Relaxed structures: FrTl3I4

In FrTl3I4, one Tl atom in 12 (site 1 of 2) was replaced by Cd, In or Pb. All runs used one cell of 32 atoms, in which the atoms and the lattice relaxed.

FrTl3I4 (Cmmm), relaxed in r2SCAN:
{"group": "Cmmm", "cell": {"a": 10.35, "b": 14.563, "c": 5.126}, "sites": [["Fr", "2a", 0, 0, 0], ["I", "4h", 0.2284, 0.5, 0.5], ["I", "4i", 0, 0.2603, 0], ["Tl", "2b", 0, 0.5, 0], ["Tl", "4f", 0.25, 0.25, 0.5]]}

FrTl3I4 (Cmmm), relaxed in PBEsol:
{"group": "Cmmm", "cell": {"a": 10.12, "b": 14.226, "c": 5.005}, "sites": [["Fr", "2a", 0, 0, 0], ["I", "4h", 0.228, 0.5, 0.5], ["I", "4i", 0, 0.2604, 0], ["Tl", "2b", 0, 0.5, 0], ["Tl", "4f", 0.25, 0.25, 0.5]]}

FrTl3I4 (Cmmm), relaxed in HISS:
{"group": "Cmmm", "cell": {"a": 10.322, "b": 14.54, "c": 5.125}, "sites": [["Fr", "2a", 0, 0, 0], ["I", "4h", 0.2295, 0.5, 0.5], ["I", "4i", 0, 0.2597, 0], ["Tl", "2b", 0, 0.5, 0], ["Tl", "4f", 0.25, 0.25, 0.5]]}

FrTl3I4 (Cmmm), relaxed in HSE06:
{"group": "Cmmm", "cell": {"a": 10.403, "b": 14.66, "c": 5.17}, "sites": [["Fr", "2a", 0, 0, 0], ["I", "4h", 0.23, 0.5, 0.5], ["I", "4i", 0, 0.2595, 0], ["Tl", "2b", 0, 0.5, 0], ["Tl", "4f", 0.25, 0.25, 0.5]]}

Cd substituting for Tl (site 1 of 2) in FrTl3I4 (Cmmm), 1 in 12, spin-polarized, relaxed in r2SCAN:
{"group": "Immm", "cell": {"a": 10.309, "b": 14.509, "c": 20.384}, "sites": [["Cd", "2b", 0, 0.5, 0.5], ["Fr", "2a", 0, 0, 0], ["Fr", "2c", 0, 0, 0.5], ["Fr", "4i", 0, 0, 0.2438], ["I", "4g", 0, 0.2605, 0], ["I", "4h", 0, 0.2661, 0.5], ["I", "8l", 0, 0.2601, 0.2503], ["I", "8m", 0.2186, 0.5, 0.3805], ["I", "8m", 0.2312, 0.5, 0.1264], ["Tl", "2d", 0, 0.5, 0], ["Tl", "4j", 0, 0.5, 0.2507], ["Tl", "16o", 0.2474, 0.2504, 0.3756]]}

Cd substituting for Tl (site 1 of 2) in FrTl3I4 (Cmmm), 1 in 12, spin-polarized, relaxed in PBEsol:
{"group": "Immm", "cell": {"a": 10.076, "b": 14.17, "c": 19.908}, "sites": [["Cd", "2b", 0, 0.5, 0.5], ["Fr", "2a", 0, 0, 0], ["Fr", "2c", 0, 0, 0.5], ["Fr", "4i", 0, 0, 0.2435], ["I", "4g", 0, 0.2606, 0], ["I", "4h", 0, 0.2669, 0.5], ["I", "8l", 0, 0.2602, 0.2504], ["I", "8m", 0.2175, 0.5, 0.3809], ["I", "8m", 0.2309, 0.5, 0.1264], ["Tl", "2d", 0, 0.5, 0], ["Tl", "4j", 0, 0.5, 0.2506], ["Tl", "16o", 0.2475, 0.2504, 0.3756]]}

Cd substituting for Tl (site 1 of 2) in FrTl3I4 (Cmmm), 1 in 12, spin-polarized, relaxed in HISS:
{"group": "Immm", "cell": {"a": 10.277, "b": 14.491, "c": 20.399}, "sites": [["Cd", "2b", 0, 0.5, 0.5], ["Fr", "2a", 0, 0, 0], ["Fr", "2c", 0, 0, 0.5], ["Fr", "4i", 0, 0, 0.2447], ["I", "4g", 0, 0.2599, 0], ["I", "4h", 0, 0.2651, 0.5], ["I", "8l", 0, 0.2595, 0.2503], ["I", "8m", 0.2204, 0.5, 0.38], ["I", "8m", 0.2319, 0.5, 0.1262], ["Tl", "2d", 0, 0.5, 0], ["Tl", "4j", 0, 0.5, 0.2506], ["Tl", "16o", 0.2475, 0.2504, 0.3756]]}

Cd substituting for Tl (site 1 of 2) in FrTl3I4 (Cmmm), 1 in 12, spin-polarized, relaxed in HSE06:
{"group": "Immm", "cell": {"a": 10.354, "b": 14.609, "c": 20.571}, "sites": [["Cd", "2b", 0, 0.5, 0.5], ["Fr", "2a", 0, 0, 0], ["Fr", "2c", 0, 0, 0.5], ["Fr", "4i", 0, 0, 0.2447], ["I", "4g", 0, 0.2597, 0], ["I", "4h", 0, 0.2651, 0.5], ["I", "8l", 0, 0.2592, 0.2502], ["I", "8m", 0.2205, 0.5, 0.3802], ["I", "8m", 0.2325, 0.5, 0.1262], ["Tl", "2d", 0, 0.5, 0], ["Tl", "4j", 0, 0.5, 0.2506], ["Tl", "16o", 0.2474, 0.2505, 0.3757]]}

In substituting for Tl (site 1 of 2) in FrTl3I4 (Cmmm), 1 in 12, relaxed in r2SCAN:
{"group": "Immm", "cell": {"a": 10.347, "b": 14.555, "c": 20.487}, "sites": [["Fr", "2a", 0, 0, 0], ["Fr", "2c", 0, 0, 0.5], ["Fr", "4i", 0, 0, 0.2495], ["I", "4g", 0, 0.2603, 0], ["I", "4h", 0, 0.261, 0.5], ["I", "8l", 0, 0.2602, 0.25], ["I", "8m", 0.2274, 0.5, 0.3756], ["I", "8m", 0.2287, 0.5, 0.1251], ["In", "2b", 0, 0.5, 0.5], ["Tl", "2d", 0, 0.5, 0], ["Tl", "4j", 0, 0.5, 0.2501], ["Tl", "16o", 0.2497, 0.2502, 0.3751]]}

In substituting for Tl (site 1 of 2) in FrTl3I4 (Cmmm), 1 in 12, relaxed in PBEsol:
{"group": "Immm", "cell": {"a": 10.118, "b": 14.222, "c": 20.007}, "sites": [["Fr", "2a", 0, 0, 0], ["Fr", "2c", 0, 0, 0.5], ["Fr", "4i", 0, 0, 0.2495], ["I", "4g", 0, 0.2604, 0], ["I", "4h", 0, 0.2613, 0.5], ["I", "8l", 0, 0.2603, 0.2499], ["I", "8m", 0.2269, 0.5, 0.3757], ["I", "8m", 0.2283, 0.5, 0.1251], ["In", "2b", 0, 0.5, 0.5], ["Tl", "2d", 0, 0.5, 0], ["Tl", "4j", 0, 0.5, 0.2502], ["Tl", "16o", 0.2497, 0.2501, 0.3751]]}

In substituting for Tl (site 1 of 2) in FrTl3I4 (Cmmm), 1 in 12, relaxed in HISS:
{"group": "Immm", "cell": {"a": 10.318, "b": 14.536, "c": 20.492}, "sites": [["Fr", "2a", 0, 0, 0], ["Fr", "2c", 0, 0, 0.5], ["Fr", "4i", 0, 0, 0.2496], ["I", "4g", 0, 0.2597, 0], ["I", "4h", 0, 0.2602, 0.5], ["I", "8l", 0, 0.2597, 0.25], ["I", "8m", 0.2287, 0.5, 0.3754], ["I", "8m", 0.2296, 0.5, 0.1251], ["In", "2b", 0, 0.5, 0.5], ["Tl", "2d", 0, 0.5, 0], ["Tl", "4j", 0, 0.5, 0.25], ["Tl", "16o", 0.2498, 0.25, 0.375]]}

In substituting for Tl (site 1 of 2) in FrTl3I4 (Cmmm), 1 in 12, relaxed in HSE06:
{"group": "Immm", "cell": {"a": 10.398, "b": 14.653, "c": 20.667}, "sites": [["Fr", "2a", 0, 0, 0], ["Fr", "2c", 0, 0, 0.5], ["Fr", "4i", 0, 0, 0.2496], ["I", "4g", 0, 0.2595, 0], ["I", "4h", 0, 0.2602, 0.5], ["I", "8l", 0, 0.2594, 0.2499], ["I", "8m", 0.229, 0.5, 0.3756], ["I", "8m", 0.2302, 0.5, 0.1251], ["In", "2b", 0, 0.5, 0.5], ["Tl", "2d", 0, 0.5, 0], ["Tl", "4j", 0, 0.5, 0.2501], ["Tl", "16o", 0.2498, 0.2502, 0.3751]]}

Pb substituting for Tl (site 1 of 2) in FrTl3I4 (Cmmm), 1 in 12, relaxed in r2SCAN:
{"group": "Immm", "cell": {"a": 10.392, "b": 14.558, "c": 20.27}, "sites": [["Fr", "2a", 0, 0, 0], ["Fr", "2c", 0, 0, 0.5], ["Fr", "4i", 0, 0, 0.2419], ["I", "4g", 0, 0.2607, 0], ["I", "4h", 0, 0.2669, 0.5], ["I", "8l", 0, 0.2602, 0.2513], ["I", "8m", 0.2153, 0.5, 0.383], ["I", "8m", 0.2317, 0.5, 0.1275], ["Pb", "2b", 0, 0.5, 0.5], ["Tl", "2d", 0, 0.5, 0], ["Tl", "4j", 0, 0.5, 0.2492], ["Tl", "16o", 0.2493, 0.2541, 0.1253]]}

Pb substituting for Tl (site 1 of 2) in FrTl3I4 (Cmmm), 1 in 12, relaxed in PBEsol:
{"group": "Immm", "cell": {"a": 10.131, "b": 14.201, "c": 19.891}, "sites": [["Fr", "2a", 0, 0, 0], ["Fr", "2c", 0, 0, 0.5], ["Fr", "4i", 0, 0, 0.2435], ["I", "4g", 0, 0.2608, 0], ["I", "4h", 0, 0.2685, 0.5], ["I", "8l", 0, 0.2605, 0.2513], ["I", "8m", 0.2166, 0.5, 0.3818], ["I", "8m", 0.2307, 0.5, 0.1269], ["Pb", "2b", 0, 0.5, 0.5], ["Tl", "2d", 0, 0.5, 0], ["Tl", "4j", 0, 0.5, 0.249], ["Tl", "16o", 0.2479, 0.2539, 0.1257]]}

Pb substituting for Tl (site 1 of 2) in FrTl3I4 (Cmmm), 1 in 12, relaxed in HSE06:
{"group": "Immm", "cell": {"a": 10.392, "b": 14.709, "c": 20.486}, "sites": [["Fr", "2a", 0, 0, 0], ["Fr", "2c", 0, 0, 0.5], ["Fr", "4i", 0, 0, 0.2418], ["I", "4g", 0, 0.2601, 0], ["I", "4h", 0, 0.2606, 0.5], ["I", "8l", 0, 0.2593, 0.2515], ["I", "8m", 0.2158, 0.5, 0.3842], ["I", "8m", 0.2328, 0.5, 0.1279], ["Pb", "2b", 0, 0.5, 0.5], ["Tl", "2d", 0, 0.5, 0], ["Tl", "4j", 0, 0.5, 0.2495], ["Tl", "16o", 0.2476, 0.2457, 0.3756]]}
